Relaxed structures from a DFT study of one P atom on free-standing monolayer h-BN with a divacancy

They can include metastable forms, forms that only their symmetry keeps from distorting, and reference structures, such as a clean host or a free molecule. Many lattices were held, and may come from another functional. Learned potentials proposed many of the starting structures, and made any amorphous part.

A sheet (35 B, 35 N and 1 P atoms, net moment 1 μB), relaxed in r2SCAN+rVV10:
71
Lattice="14.9898 0 0 -7.4949 12.9816 0 0 0 14" pbc="T T F"
N 8.116 8.266 6.735
B 6.847 8.944 6.746
N 6.809 10.364 6.69
B 7.986 11.142 6.68
N 9.388 6.107 6.844
B 8.135 6.824 6.822
B 10.624 6.848 6.839
N 5.604 8.248 6.849
N -4.393 8.306 6.827
B 9.34 9.033 6.765
N -5.692 10.504 6.769
N -0.497 1.769 6.904
B 13.204 2.462 6.917
N -1.828 3.93 6.899
N 10.66 3.934 6.922
B -0.608 4.697 6.948
B 9.405 4.661 6.919
B 11.905 4.661 6.89
N -3.113 6.119 6.867
N -0.627 6.141 6.939
N 6.887 6.107 6.902
B 5.628 6.82 6.919
B -1.879 6.862 6.906
N -1.898 8.311 6.935
B -3.153 9.039 6.912
B 4.359 8.982 6.921
B 5.598 11.109 6.913
P 14.952 0.021 6.997
N 11.943 1.758 6.995
B 10.68 2.487 6.995
N 8.154 3.946 7
N 0.647 4.005 7.047
B 6.901 4.669 7.004
N 1.875 6.146 7.036
N 4.381 6.124 7.011
B 3.126 6.848 7.01
B 0.62 6.862 6.991
N 0.607 8.303 7.004
N 3.109 8.283 6.98
B -0.646 9.026 7.001
B 1.861 9.012 7.018
N 4.35 10.417 6.958
N -3.179 10.488 7
B -4.445 11.22 7
B 9.41 0.34 7.102
B 11.963 0.315 7.076
N 9.417 1.781 7.069
B 8.16 2.504 7.077
B 0.673 2.577 7.088
N 5.649 3.962 7.11
B 1.895 4.714 7.092
B 4.402 4.696 7.099
N -0.652 10.468 7.065
N 1.861 10.453 7.062
B -1.911 11.191 7.087
B 0.612 11.176 7.092
B 3.121 11.158 7.051
N 5.714 12.526 7.092
N 0.639 12.616 7.126
N 3.176 12.598 7.094
B 4.342 0.375 7.237
B 6.875 0.355 7.159
N 6.899 1.796 7.156
B 5.652 2.522 7.185
N 3.153 4.003 7.167
N -1.896 12.631 7.173
N -4.449 12.657 7.231
B 1.837 0.493 7.32
N 4.394 1.818 7.271
N 1.923 1.901 7.315
B 3.172 2.578 7.264

A sheet (35 B, 35 N and 1 P atoms, net moment 1 μB), relaxed in r2SCAN+rVV10:
71
Lattice="14.9898 0 0 -7.4949 12.9816 0 0 0 14" pbc="T T F"
B 3.148 2.554 6.645
N 3.135 3.986 6.601
B 1.881 4.708 6.617
B 4.386 4.692 6.619
N 1.869 6.144 6.617
N 4.374 6.128 6.598
B 5.624 6.835 6.623
B 3.12 6.853 6.602
N 3.109 8.29 6.614
N 5.61 8.272 6.605
B 4.358 8.998 6.614
N 4.378 1.812 6.719
N 1.893 1.854 6.652
B 5.637 2.523 6.726
B 0.645 2.57 6.736
N 0.634 4 6.671
N 5.634 3.964 6.673
B 6.888 4.677 6.712
N -0.633 6.142 6.741
N 6.879 6.119 6.679
B 8.127 6.836 6.739
B 0.615 6.862 6.684
N 0.607 8.304 6.708
N 8.114 8.282 6.737
B 1.86 9.018 6.679
B 6.857 8.976 6.656
N 4.349 10.432 6.662
N 6.836 10.412 6.663
N 1.859 10.458 6.731
B 5.594 11.138 6.73
B 3.117 11.169 6.74
B 9.396 0.348 6.843
B 4.344 0.375 6.815
B 6.869 0.36 6.819
B 1.842 0.452 6.831
N 6.884 1.8 6.792
B 8.144 2.512 6.819
N -1.844 3.942 6.844
N 8.138 3.955 6.79
B -0.62 4.698 6.753
B 9.391 4.671 6.827
N -3.12 6.125 6.837
N 9.377 6.118 6.806
B -1.882 6.861 6.801
B 10.617 6.851 6.835
N -1.895 8.308 6.818
B -0.643 9.025 6.781
B 9.342 9.029 6.834
N -0.648 10.468 6.811
B 0.612 11.18 6.79
N -1.896 12.632 6.837
N 0.631 12.621 6.822
N 3.16 12.607 6.829
B 11.94 0.328 6.909
N -0.529 1.793 6.927
N 9.398 1.79 6.872
B 10.661 2.499 6.91
B 13.179 2.479 6.921
N 10.643 3.947 6.881
B 11.891 4.67 6.856
N -4.393 8.306 6.854
B -3.147 9.032 6.86
N -5.68 10.495 6.901
N -3.164 10.481 6.885
B -4.42 11.205 6.905
B -1.901 11.19 6.851
B 8.025 11.152 6.855
N 5.681 12.544 6.908
N -4.437 12.652 6.88
N 11.918 1.773 6.965
P 14.841 0.086 7.402

A sheet (35 B, 35 N and 1 P atoms, net moment 1 μB), relaxed in r2SCAN+rVV10:
71
Lattice="14.9898 0 0 -7.4949 12.9816 0 0 0 14" pbc="T T F"
P 14.325 0.382 6.239
N -0.637 1.861 7.092
N 5.564 12.602 7.095
B 11.837 0.369 7.289
N 11.843 1.816 7.258
B 13.093 2.545 7.286
B 10.599 2.534 7.442
N 9.354 1.81 7.538
B 0.604 2.48 7.481
N -1.886 3.965 7.522
N 10.603 3.975 7.534
B 5.648 11.217 7.486
N 3.118 12.631 7.527
B 9.362 0.367 7.578
B 8.103 2.529 7.622
N 0.617 3.927 7.642
N 8.105 3.974 7.644
B -0.625 4.667 7.611
B 9.355 4.698 7.619
B 11.857 4.689 7.572
N 4.402 10.482 7.648
B 3.14 11.188 7.617
B 1.789 0.162 7.719
B 4.362 0.339 7.705
B 6.867 0.357 7.68
N 1.794 1.666 7.666
N 4.345 1.776 7.724
N 6.855 1.801 7.677
B 3.065 2.444 7.716
B 5.598 2.514 7.711
N 3.098 3.912 7.732
N 5.606 3.959 7.722
B 1.864 4.656 7.724
B 4.352 4.667 7.741
B 6.856 4.695 7.699
N -3.123 6.129 7.655
N -0.616 6.111 7.685
N 6.869 6.146 7.721
N 9.362 6.144 7.673
B -1.863 6.836 7.683
B 0.635 6.835 7.73
B 5.629 6.878 7.742
B 8.116 6.876 7.709
B 10.619 6.856 7.675
N -4.362 8.298 7.697
N -1.854 8.278 7.709
N 0.644 8.282 7.738
N 5.655 8.342 7.735
N 8.129 8.329 7.723
B -3.101 8.997 7.704
B -0.604 9.002 7.72
B 1.893 9.013 7.733
B 4.394 9.038 7.728
B 9.381 9.033 7.702
B 6.91 9.104 7.717
N -3.087 10.436 7.709
N -0.601 10.447 7.712
N -5.59 10.477 7.699
N 1.894 10.458 7.69
N 6.949 10.593 7.667
B -4.324 11.15 7.707
B -1.848 11.167 7.707
B 0.642 11.176 7.689
B 8.248 11.351 7.718
N -4.374 12.583 7.702
N -1.873 12.609 7.7
N 0.625 12.621 7.662
N 1.881 6.108 7.753
N 4.376 6.127 7.755
B 3.13 6.846 7.761
N 3.145 8.297 7.756
